Ti2Co3Zn (P-3m1)

This crystal was derived from Mn2Co3Ga (P-3m1; itself a constructed crystal) by replacing Ga by Zn, then replacing Mn by Ti.

How was it computed?
r2SCAN: meta-GGA DFT (VASP), gave the structure
PBEsol: plane-wave DFT (VASP), relaxed for itself
SevenNet-0: machine-learned potential, relaxed for itself
HLE17: meta-GGA DFT (VASP), at the r2SCAN geometry

Computing times, on virtual CPUs of a shared Intel Xeon server
Method | k-points | One run
r2SCAN (VASP) | 9×9×3 | not given
r2SCAN (GPAW) | 9×9×3 | 2.8 min on 8 CPUs
PBEsol (VASP) | 9×9×3 | not given
HLE17 (VASP) | 9×9×3 | not given
SevenNet-0 | n/a | under 1 s on 1 CPU
PBEsol+DMFT (w2dynamics) | 10×10×4 | not given
One run is the wall time to compute the 12-atom cell from scratch, at fixed geometry with those k-points, plus any analysis of its bands, orbitals and charges, which differs between methods. DMFT's k-points and times are for primitive cells, which can have fewer atoms, and one run covers its bands and all the iterations of its loop.

The properties listed below are for a state with no moment on Co. HLE17 is the meta-GGA TPSS with its exchange raised by a quarter and its correlation halved, for band gaps. The density of states is a broadened average over interpolated bands, and can be 20% or more from the value at the Fermi level itself.

Where are the atoms?
The crystal is trigonal (P-3m1). Its primitive cell in extended XYZ format, in Å:
12
Lattice="4.1015 0 0 -2.0508 3.552 0 0 0 10.0763" pbc="T T T"
Ti 0 0 0
Ti 0 0 5.038
Ti 0 2.368 1.817
Ti 2.051 1.184 8.26
Co 0 0 2.477
Co 0 0 7.6
Co 0 2.368 4.229
Co 2.051 1.184 5.848
Co 0 2.368 9.295
Co 2.051 1.184 0.782
Zn 0 2.368 6.713
Zn 2.051 1.184 3.363

What does the calculation predict?
Property | Method and value
Formation energy (eV/atom) | r2SCAN gives −0.298, PBEsol gives −0.405, SevenNet-0 gives −0.421
Volume per atom (Å³) | r2SCAN gives 12.23, PBEsol gives 12.01, SevenNet-0 gives 12.60
Bulk modulus (GPa) | SevenNet-0 gives 187
Density of states within 0.4 eV of E_F (states/eV per atom) | r2SCAN gives 0.76, PBEsol gives 0.79, HLE17 gives 0.90

It has no band gap in r2SCAN, and the states at the Fermi level are mainly Co d. Dynamical mean-field theory (PBEsol+DMFT in w2dynamics; U = 7.3 eV and J = 0.88 eV on Co d; U = 3.7 eV and J = 0.57 eV on Ti d) describes the paramagnet at 600 K. Such results depend on U and J. The paramagnet is a Fermi liquid. It has a mass enhancement of 1.5 and no large unscreened d moment.

What is known of its stability?
At 0 K, SevenNet-0 finds no imaginary vibration in a supercell of 48 atoms.